Relaxed structures from a DFT study of atomic F adsorbed on fluorinated monoclinic ZrO2(-111), with 18.0 F per nm²

They can include metastable forms and reference structures, such as a clean host or a free molecule. Learned potentials proposed many of the starting structures, and made any amorphous part.

A slab (F49O48Zr36, net moment 1 μB), relaxed in r2SCAN+rVV10 with the first 48 atoms held:
133
Lattice="11.9703 0 0 -4.9808 11.1149 0 0 0 28" pbc="T T F"
F 9.416 1.998 5.005
F 3.769 5.708 5.004
F -1.879 9.416 5
F 6.556 1.361 5.582
F 0.907 5.067 5.582
F 7.224 8.771 5.582
F 2.499 2.95 5.812
F 8.819 6.657 5.812
F 3.168 10.36 5.813
F -0.054 2.424 5.918
F 6.268 6.127 5.92
F 0.618 9.832 5.919
F 1.662 0.015 6.116
F 7.983 3.722 6.116
F 2.332 7.427 6.116
F 10.669 0.321 6.457
F 5.018 4.027 6.457
F -0.633 7.733 6.457
Zr 9.733 2.516 6.792
Zr 4.082 6.221 6.792
Zr -1.568 9.925 6.79
O 4.276 0.652 6.855
O -1.375 4.358 6.854
O 4.945 8.062 6.856
Zr 6.382 0.217 7.083
Zr 0.731 3.923 7.081
Zr 7.05 7.628 7.082
Zr 3.832 2.529 7.253
Zr -1.818 6.235 7.253
Zr 4.502 9.94 7.253
F 8.421 0.907 7.529
F 2.77 4.612 7.528
F -2.88 8.319 7.529
Zr 0.495 0.382 7.725
Zr 6.815 4.087 7.724
Zr 1.165 7.793 7.724
F 1.828 2.098 7.913
F 8.149 5.802 7.914
F 2.499 9.507 7.915
O 5.924 2.207 7.965
O 0.273 5.912 7.965
O 6.593 9.617 7.966
O -0.662 2.122 8.224
O 5.658 5.827 8.225
O 0.008 9.533 8.225
O 8.57 3.279 8.473
O 2.92 6.984 8.473
O -2.73 10.69 8.473
O 3.852 2.982 9.19
O -1.797 6.684 9.198
O 4.534 10.386 9.212
O 6.637 0.193 9.466
O 1.024 3.95 9.513
O 7.321 7.665 9.503
O 0.22 0.285 9.842
O 6.534 4.019 9.834
O 0.888 7.699 9.832
Zr 5.57 2.008 10.103
Zr -0.098 5.72 10.127
Zr 6.234 9.418 10.121
O 4.248 0.447 10.29
Zr -0.274 2.365 10.323
O -1.387 4.16 10.293
Zr 6.039 6.07 10.335
O 4.911 7.894 10.3
Zr 0.396 9.772 10.331
Zr 2.944 7.253 10.539
Zr -2.684 10.945 10.538
O 9.752 1.741 10.57
Zr 8.598 3.534 10.57
O 4.076 5.442 10.585
O -1.555 9.146 10.619
Zr 8.408 0.229 10.716
Zr 2.787 3.882 10.736
Zr -2.879 7.586 10.759
O 1.805 1.899 11.021
O 8.09 5.63 11.023
O 2.417 9.303 11.054
O 7.33 1.956 11.163
O -3.981 9.379 11.345
O 1.668 5.669 11.371
O 4.494 2.861 11.691
O -1.186 6.611 11.681
O 5.162 10.382 11.786
O -0.226 2.598 12.395
O 6.073 6.38 12.388
O 0.522 10.246 12.442
O 3.352 7.495 12.636
O 2.7 0.064 12.694
O 9.057 3.907 12.675
O 3.316 10.948 12.809
O 2.453 3.711 12.899
O -3.236 7.426 12.911
F 0.82 7.578 12.921
F 0.247 0.083 13.052
Zr 1.549 1.848 13.124
F 6.454 3.901 13.114
Zr 7.826 5.511 13.14
Zr 2.239 9.189 13.193
F -0.084 4.992 13.377
F 6.337 8.691 13.453
Zr 4.529 3.409 13.6
Zr -1.181 7.024 13.629
F 5.763 1.461 13.786
Zr 1.945 5.714 13.779
Zr 5.267 10.801 13.828
O -1.467 8.964 13.902
Zr -3.588 9.383 13.859
Zr -1.454 3.315 14.031
O 4.048 5.3 13.996
Zr -0.652 10.83 14.042
Zr 4.946 7.109 14.091
O 9.975 1.472 14.286
F 3.368 1.84 14.386
F 4.056 9.208 14.45
F -2.437 5.609 14.499
F 0.539 2.315 14.765
F 6.708 5.978 14.772
F 0.985 9.582 14.777
F 2.643 7.295 14.895
F 0.184 6.676 15.056
F -2.604 10.768 15.106
F 8.022 3.106 15.187
F 6.73 10.298 15.176
F 1.834 4.614 15.311
F 7.862 0.221 15.403
F -3.611 8.213 15.356
F 5.33 3.245 15.545
F -1.242 3.853 15.839
F 5.037 0.496 15.898
Zr 6.767 1.758 15.874
F 5.144 7.488 15.938
F 6.934 1.879 17.734

A slab (F49O48Zr36, net moment 1 μB), relaxed in r2SCAN+rVV10 with the first 48 atoms held:
133
Lattice="11.9703 0 0 -4.9808 11.1149 0 0 0 28" pbc="T T F"
F 9.416 1.998 5.005
F 3.769 5.708 5.004
F -1.879 9.416 5
F 6.556 1.361 5.582
F 0.907 5.067 5.582
F 7.224 8.771 5.582
F 2.499 2.95 5.812
F 8.819 6.657 5.812
F 3.168 10.36 5.813
F -0.054 2.424 5.918
F 6.268 6.127 5.92
F 0.618 9.832 5.919
F 1.662 0.015 6.116
F 7.983 3.722 6.116
F 2.332 7.427 6.116
F 10.669 0.321 6.457
F 5.018 4.027 6.457
F -0.633 7.733 6.457
Zr 9.733 2.516 6.792
Zr 4.082 6.221 6.792
Zr -1.568 9.925 6.79
O 4.276 0.652 6.855
O -1.375 4.358 6.854
O 4.945 8.062 6.856
Zr 6.382 0.217 7.083
Zr 0.731 3.923 7.081
Zr 7.05 7.628 7.082
Zr 3.832 2.529 7.253
Zr -1.818 6.235 7.253
Zr 4.502 9.94 7.253
F 8.421 0.907 7.529
F 2.77 4.612 7.528
F -2.88 8.319 7.529
Zr 0.495 0.382 7.725
Zr 6.815 4.087 7.724
Zr 1.165 7.793 7.724
F 1.828 2.098 7.913
F 8.149 5.802 7.914
F 2.499 9.507 7.915
O 5.924 2.207 7.965
O 0.273 5.912 7.965
O 6.593 9.617 7.966
O -0.662 2.122 8.224
O 5.658 5.827 8.225
O 0.008 9.533 8.225
O 8.57 3.279 8.473
O 2.92 6.984 8.473
O -2.73 10.69 8.473
O 3.847 2.98 9.187
O -1.803 6.678 9.194
O 4.538 10.375 9.228
O 6.626 0.19 9.474
O 1.026 3.931 9.502
O 7.329 7.687 9.518
O 0.226 0.281 9.845
O 6.528 4.023 9.828
O 0.878 7.693 9.826
Zr 5.569 2.013 10.104
Zr -0.085 5.706 10.106
Zr 6.226 9.425 10.147
O 4.237 0.448 10.299
Zr -0.299 2.353 10.326
O -1.37 4.145 10.285
O 4.909 7.902 10.297
Zr 0.392 9.765 10.337
Zr 6.044 6.076 10.356
O 9.732 1.736 10.528
Zr 2.942 7.248 10.538
Zr -2.683 10.959 10.54
Zr 8.589 3.545 10.559
O 4.097 5.434 10.618
O -1.577 9.152 10.627
Zr 8.401 0.226 10.713
Zr 2.785 3.874 10.736
Zr -2.884 7.566 10.748
O 8.086 5.637 11.016
O 2.415 9.282 11.037
O 1.759 1.919 11.065
O 7.334 1.965 11.152
O 1.674 5.647 11.346
O -4 9.404 11.414
O -1.173 6.596 11.643
O 4.449 2.842 11.669
O 5.261 10.44 11.88
O 6.162 6.534 12.392
O 0.543 10.268 12.432
O -0.352 2.384 12.457
O 9.142 3.97 12.585
O 3.352 7.452 12.611
O 2.603 0.066 12.709
O 3.308 10.916 12.749
F 6.403 4.02 12.833
F 0.842 7.573 12.842
O 2.437 3.695 12.921
O -3.189 7.41 12.912
Zr 1.504 1.85 13.156
Zr 7.855 5.498 13.181
Zr 2.256 9.164 13.19
F -0.041 4.935 13.324
F 5.894 1.531 13.524
Zr 4.554 3.43 13.567
Zr -1.119 7.05 13.568
F 0.227 0.075 13.664
F 6.419 8.839 13.737
Zr -3.465 9.401 13.715
Zr 1.989 5.722 13.764
O -1.397 8.984 13.779
O 4.093 5.325 13.952
Zr 5.058 10.986 14.023
Zr -1.486 3.405 14.053
Zr 5.005 7.164 14.073
Zr -0.55 10.864 14.072
F 4.097 9.145 14.316
O 9.407 1.722 14.355
F 3.451 1.824 14.353
F -2.319 5.621 14.467
F 0.439 2.445 14.776
F 8.017 3.757 14.819
F 6.743 6.066 14.776
F 2.591 7.365 14.844
F 0.935 9.485 14.756
F 0.227 6.626 14.993
F -2.411 10.742 15.122
F 2.966 11.063 15.191
Zr 7.309 1.869 15.266
F 5.623 3.206 15.327
F 1.914 4.645 15.319
F -3.577 8.428 15.349
F 5.45 0.621 15.666
F 5.753 10.65 15.753
F -1.391 3.795 15.906
F 5.036 7.39 15.95
F 7.58 2.025 17.092

A slab (F49O48Zr36, net moment 1 μB), relaxed in r2SCAN+rVV10 with the first 48 atoms held:
133
Lattice="11.9703 0 0 -4.9808 11.1149 0 0 0 28" pbc="T T F"
F 9.416 1.998 5.005
F 3.769 5.708 5.004
F -1.879 9.416 5
F 6.556 1.361 5.582
F 0.907 5.067 5.582
F 7.224 8.771 5.582
F 2.499 2.95 5.812
F 8.819 6.657 5.812
F 3.168 10.36 5.813
F -0.054 2.424 5.918
F 6.268 6.127 5.92
F 0.618 9.832 5.919
F 1.662 0.015 6.116
F 7.983 3.722 6.116
F 2.332 7.427 6.116
F 10.669 0.321 6.457
F 5.018 4.027 6.457
F -0.633 7.733 6.457
Zr 9.733 2.516 6.792
Zr 4.082 6.221 6.792
Zr -1.568 9.925 6.79
O 4.276 0.652 6.855
O -1.375 4.358 6.854
O 4.945 8.062 6.856
Zr 6.382 0.217 7.083
Zr 0.731 3.923 7.081
Zr 7.05 7.628 7.082
Zr 3.832 2.529 7.253
Zr -1.818 6.235 7.253
Zr 4.502 9.94 7.253
F 8.421 0.907 7.529
F 2.77 4.612 7.528
F -2.88 8.319 7.529
Zr 0.495 0.382 7.725
Zr 6.815 4.087 7.724
Zr 1.165 7.793 7.724
F 1.828 2.098 7.913
F 8.149 5.802 7.914
F 2.499 9.507 7.915
O 5.924 2.207 7.965
O 0.273 5.912 7.965
O 6.593 9.617 7.966
O -0.662 2.122 8.224
O 5.658 5.827 8.225
O 0.008 9.533 8.225
O 8.57 3.279 8.473
O 2.92 6.984 8.473
O -2.73 10.69 8.473
O 3.847 2.979 9.187
O -1.802 6.678 9.194
O 4.538 10.377 9.228
O 6.627 0.19 9.474
O 1.026 3.931 9.502
O 7.329 7.688 9.517
O 0.226 0.281 9.845
O 6.528 4.023 9.828
O 0.878 7.693 9.825
Zr 5.569 2.013 10.104
Zr -0.085 5.706 10.106
Zr 6.226 9.425 10.147
O 4.237 0.447 10.298
Zr -0.299 2.354 10.326
O -1.37 4.145 10.283
O 4.909 7.902 10.297
Zr 0.391 9.765 10.336
Zr 6.045 6.077 10.356
O 9.733 1.738 10.53
Zr 2.942 7.248 10.537
Zr -2.684 10.959 10.54
Zr 8.59 3.546 10.559
O 4.098 5.434 10.618
O -1.577 9.152 10.628
Zr 8.401 0.227 10.714
Zr 2.786 3.874 10.737
Zr -2.884 7.566 10.749
O 8.087 5.638 11.017
O 2.415 9.283 11.036
O 1.76 1.918 11.065
O 7.334 1.966 11.153
O 1.674 5.647 11.346
O -4.001 9.405 11.413
O -1.173 6.596 11.643
O 4.45 2.84 11.669
O 5.259 10.441 11.882
O 6.164 6.538 12.393
O 0.543 10.269 12.433
O -0.349 2.389 12.457
O 9.143 3.973 12.585
O 3.351 7.452 12.611
O 2.606 0.066 12.708
F 6.404 4.022 12.831
F 0.841 7.574 12.841
O 3.307 10.917 12.752
O 2.439 3.695 12.921
O -3.188 7.412 12.913
Zr 1.506 1.85 13.157
Zr 7.856 5.5 13.182
Zr 2.257 9.163 13.188
F -0.04 4.938 13.323
F 5.899 1.534 13.524
Zr 4.556 3.431 13.567
Zr -1.118 7.05 13.569
F 0.226 0.077 13.659
F 6.418 8.841 13.738
Zr -3.464 9.403 13.716
Zr 1.992 5.723 13.762
O -1.395 8.984 13.786
O 4.096 5.326 13.948
Zr 5.058 10.986 14.026
Zr -1.484 3.406 14.05
Zr 5.005 7.165 14.073
Zr -0.549 10.864 14.072
F 4.096 9.146 14.316
O 9.41 1.724 14.353
F 3.454 1.824 14.352
F -2.32 5.623 14.469
F 0.442 2.444 14.776
F 8.017 3.758 14.818
F 6.743 6.066 14.776
F 2.594 7.364 14.844
F 0.94 9.487 14.756
F 0.229 6.628 14.993
F -2.414 10.746 15.12
F 2.976 11.067 15.201
Zr 7.31 1.871 15.267
F 5.623 3.207 15.328
F 1.919 4.646 15.317
F -3.581 8.432 15.352
F 5.452 0.621 15.665
F 5.761 10.652 15.754
F -1.388 3.797 15.903
F 5.037 7.391 15.95
F 7.577 2.034 17.093

A slab (F48O48Zr36), relaxed in r2SCAN+rVV10 with the first 48 atoms held:
132
Lattice="11.9703 0 0 -4.9808 11.1149 0 0 0 28" pbc="T T F"
F 9.416 1.998 5.005
F 3.769 5.708 5.004
F -1.879 9.416 5
F 6.556 1.361 5.582
F 0.907 5.067 5.582
F 7.224 8.771 5.582
F 2.499 2.95 5.812
F 8.819 6.657 5.812
F 3.168 10.36 5.813
F -0.054 2.424 5.918
F 6.268 6.127 5.92
F 0.618 9.832 5.919
F 1.662 0.015 6.116
F 7.983 3.722 6.116
F 2.332 7.427 6.116
F 10.669 0.321 6.457
F 5.018 4.027 6.457
F -0.633 7.733 6.457
Zr 9.733 2.516 6.792
Zr 4.082 6.221 6.792
Zr -1.568 9.925 6.79
O 4.276 0.652 6.855
O -1.375 4.358 6.854
O 4.945 8.062 6.856
Zr 6.382 0.217 7.083
Zr 0.731 3.923 7.081
Zr 7.05 7.628 7.082
Zr 3.832 2.529 7.253
Zr -1.818 6.235 7.253
Zr 4.502 9.94 7.253
F 8.421 0.907 7.529
F 2.77 4.612 7.528
F -2.88 8.319 7.529
Zr 0.495 0.382 7.725
Zr 6.815 4.087 7.724
Zr 1.165 7.793 7.724
F 1.828 2.098 7.913
F 8.149 5.802 7.914
F 2.499 9.507 7.915
O 5.924 2.207 7.965
O 0.273 5.912 7.965
O 6.593 9.617 7.966
O -0.662 2.122 8.224
O 5.658 5.827 8.225
O 0.008 9.533 8.225
O 8.57 3.279 8.473
O 2.92 6.984 8.473
O -2.73 10.69 8.473
O 3.847 2.944 9.21
O -1.806 6.684 9.212
O 4.511 10.363 9.21
O 6.642 0.179 9.499
O 1.033 3.968 9.523
O 7.319 7.668 9.544
O 0.232 0.291 9.831
O 6.532 4.011 9.826
O 0.888 7.686 9.835
Zr 5.599 1.993 10.102
Zr 6.21 9.441 10.149
Zr -0.127 5.737 10.161
O 4.266 0.445 10.337
Zr -0.271 2.373 10.317
O -1.396 4.167 10.272
Zr 6.032 6.064 10.331
Zr 0.378 9.759 10.314
O 4.905 7.864 10.358
O 4.04 5.414 10.538
Zr 2.953 7.215 10.532
Zr -2.704 10.949 10.512
O 9.767 1.742 10.591
Zr 8.6 3.522 10.554
O -1.586 9.153 10.555
Zr 2.777 3.848 10.742
Zr 8.434 0.197 10.808
Zr -2.873 7.585 10.794
O 1.793 1.906 11.024
O 8.073 5.63 11.017
O 2.41 9.266 11.059
O 7.342 1.962 11.174
O 1.64 5.657 11.426
O -3.967 9.388 11.409
O 4.6 2.896 11.749
O -1.158 6.657 11.742
O 5.196 10.371 11.689
O -0.135 2.78 12.364
O 5.974 6.171 12.406
O 0.364 9.965 12.485
O 2.718 0.194 12.595
O 9.048 3.934 12.647
O 3.278 7.382 12.692
O 2.508 3.679 12.907
O 3.078 10.954 12.878
F 0.189 0.142 13.027
O 8.657 7.382 12.952
Zr 7.762 5.486 13.112
Zr 2.206 9.199 13.127
Zr 1.488 1.87 13.167
F 6.185 8.572 13.348
F 0.801 7.485 13.395
F 6.613 3.722 13.493
F -0.109 5.125 13.618
Zr 4.634 3.297 13.658
Zr 2.069 5.647 13.679
Zr 5.065 10.824 13.656
F 5.649 1.202 13.816
O 9.906 1.565 13.801
Zr -1.301 7.03 13.781
Zr -3.839 9.343 13.86
Zr -0.887 10.78 13.896
Zr -1.464 3.38 13.988
O -1.696 8.99 13.995
O 4.136 5.156 14.111
Zr 4.892 7.057 14.211
F 3.953 9.17 14.441
F 3.331 1.878 14.462
F 9.448 5.515 14.535
F 0.414 2.415 14.787
F 6.704 6.027 14.794
F 1.318 10.058 14.928
F -2.979 10.94 14.89
F 2.792 7.063 15.03
F 6.473 10.241 15.059
F 1.709 4.704 15.295
F 8.124 8.233 15.389
F -0.486 6.969 15.52
F 8.295 0.543 15.604
F 5.688 2.746 15.683
F 10.001 3.388 15.833
F 4.497 0.147 15.93
Zr 6.431 0.885 15.947
F 5.193 7.571 16.004
F 6.475 0.818 17.809
